Relaxed point defects in GaAlP2 (Cm)

Each is one defect in a periodic cell, named by the atoms that it adds and removes. Nearby atoms may have rearranged, and its site needn't be the most stable one. Unless it was free, the lattice is the bulk crystal's, which may come from another functional.

Mg in place of one Al atom (Al11Ga12MgP24, charge +1), loosely relaxed in r2SCAN:
48
Lattice="6.2319 -5.7936 6.324 6.2319 5.7936 6.324 -7.7738 -5.7936 6.3043" pbc="T T T"
P 2.686 -1.948 3.75
P 2.687 1.946 3.743
P 0.481 -2.123 3.821
Mg -0.207 0 4.846
Al 0.157 -3.887 5.41
Al -3.753 -3.859 6.081
Al 2.956 -1.902 6.078
Al 2.965 1.898 6.072
P -4.859 -5.799 6.773
P 2.047 -3.905 6.776
P 5.212 -1.854 6.912
P 5.221 1.854 6.913
P 5.376 -5.79 6.988
P -1.595 -3.836 6.995
P 1.639 -0.001 6.956
P -0.714 0.005 7.281
Ga 5.168 -3.788 8.319
Ga 5.169 3.79 8.316
Ga -1.831 -5.79 8.409
Ga 5.123 -0.003 8.423
Ga -1.639 -1.921 8.462
Ga 2.759 -7.758 9.008
Ga -4.249 -5.796 9.026
Ga 2.76 -3.842 9.012
Ga 2.725 -0.004 9.099
P 1.885 -5.8 10
P 6.714 -3.672 10.146
P 1.901 -1.959 10.133
P 8.896 0.001 10.09
P 1.9 1.951 10.134
P 6.662 0 10.316
P -0.327 -5.791 10.359
P -0.297 -1.963 10.453
Al 6.391 -1.908 11.735
Al -0.65 -7.69 11.82
Al -0.642 -3.893 11.822
Al -0.575 0.003 11.824
Al 2.102 -5.802 12.288
Al 2.486 -1.938 12.401
Al 9.454 -0.001 12.366
P 8.283 -1.897 13.096
P 1.308 -7.752 13.171
P 1.323 -3.844 13.166
P 4.641 -1.947 13.322
Ga 4.589 -3.865 14.791
Ga 2.127 -7.679 15.391
Ga 2.126 -3.906 15.392
P 5.934 -3.825 16.778

Mg in place of one Al atom (Al29Ga30MgP60, charge -1), relaxed in r2SCAN:
120
Lattice="-7.7738 -9.656 6.3043 7.7738 -9.656 -6.3043 13.2348 0 6.3338" pbc="T T T"
Ga 6.731 -11.623 -4.219
Ga 6.731 -7.686 -4.219
Ga 11.25 -9.656 -3.582
P 3.408 -13.505 -2.559
P 10.406 -11.599 -2.56
P 10.406 -7.711 -2.561
P 3.408 -5.805 -2.559
P 3.448 -9.655 -2.52
P 8.197 -11.678 -2.352
P 8.197 -7.639 -2.351
P 15.173 -9.659 -2.25
Al 7.928 -13.514 -0.851
Mg 7.831 -9.658 -0.888
Al 7.928 -5.8 -0.852
Al 14.932 -11.59 -0.808
Al 14.932 -7.725 -0.808
Al 3.989 -13.513 -0.258
Al 17.998 -9.656 -0.253
Al 3.989 -5.8 -0.258
Al 10.968 -11.548 -0.248
Al 3.976 -9.656 -0.193
Al 10.968 -7.766 -0.249
P 2.872 -15.45 0.459
P 9.867 -13.507 0.462
P 2.848 -11.603 0.48
P 16.88 -11.586 0.478
P 9.862 -9.657 0.519
P 2.847 -7.709 0.48
P 16.88 -7.727 0.478
P 9.867 -5.807 0.461
P 2.872 -3.863 0.459
P 6.15 -13.492 0.699
P 13.144 -11.586 0.709
P 20.155 -9.654 0.709
P 13.144 -7.724 0.708
P 6.15 -5.817 0.698
P 6.074 -9.654 0.826
Ga 5.927 -15.422 2.121
Ga -1.077 -13.514 2.118
Ga 12.922 -13.509 2.138
Ga -1.073 -9.654 2.125
Ga 12.952 -9.654 2.149
Ga -1.077 -5.794 2.119
Ga 12.923 -5.801 2.137
Ga 5.927 -3.888 2.121
Ga 5.895 -11.585 2.174
Ga 5.894 -7.723 2.174
Ga 3.512 -15.453 2.722
Ga 10.488 -13.51 2.72
Ga 3.483 -11.614 2.746
Ga 17.538 -11.581 2.739
Ga 10.531 -9.656 2.729
Ga 3.481 -7.699 2.747
Ga 17.538 -7.731 2.739
Ga 10.489 -5.801 2.719
Ga 3.511 -3.86 2.723
P -4.369 -11.59 3.743
P -4.369 -7.721 3.743
P 9.62 -15.444 3.757
P 2.604 -13.533 3.76
P 9.633 -11.581 3.771
P 2.626 -9.656 3.755
P 9.632 -7.729 3.771
P 2.603 -5.779 3.76
P 9.621 -3.867 3.757
P 7.401 -15.452 4.048
P 0.387 -13.506 4.048
P 0.405 -9.658 4.047
P 0.386 -5.81 4.049
P 7.402 -3.865 4.049
P 14.418 -13.513 4.052
P 7.408 -11.59 4.067
P 14.452 -9.658 4.061
P 7.407 -7.726 4.067
P 14.419 -5.803 4.052
Al 14.174 -15.44 5.485
Al 7.155 -13.52 5.492
Al 0.153 -11.583 5.481
Al 14.166 -11.585 5.497
Al 7.16 -9.657 5.5
Al 0.154 -7.731 5.481
Al 14.166 -7.729 5.496
Al 7.155 -5.794 5.493
Al 14.174 -3.874 5.485
Al 10.21 -15.446 6.045
Al 3.206 -13.533 6.047
Al -3.783 -11.59 6.04
Al 3.218 -9.656 6.046
Al -3.784 -7.722 6.04
Al 3.206 -5.78 6.047
Al 10.211 -3.867 6.045
Al 10.213 -11.593 6.061
Al 10.213 -7.719 6.061
P 9.093 -13.523 6.788
P 2.1 -11.59 6.768
P -4.901 -9.657 6.756
P 9.105 -9.656 6.789
P 2.1 -7.724 6.769
P 9.092 -5.79 6.788
P 12.37 -15.421 6.982
P 5.365 -13.52 7.014
P -1.629 -11.59 7.015
P 12.372 -11.58 7.023
P 5.371 -9.656 7.027
P -1.629 -7.719 7.015
P 12.372 -7.727 7.022
P 5.365 -5.789 7.015
P 12.371 -3.888 6.983
Ga 5.146 -11.593 8.449
Ga -1.869 -9.655 8.444
Ga 5.146 -7.718 8.449
Ga 9.731 -13.528 9.044
Ga 2.714 -11.588 9.031
Ga 9.734 -9.656 9.047
Ga 2.714 -7.724 9.031
Ga 9.731 -5.784 9.045
P 1.845 -9.656 10.066
P 6.644 -11.592 10.359
P 6.643 -7.724 10.359
Al 6.392 -9.657 11.796
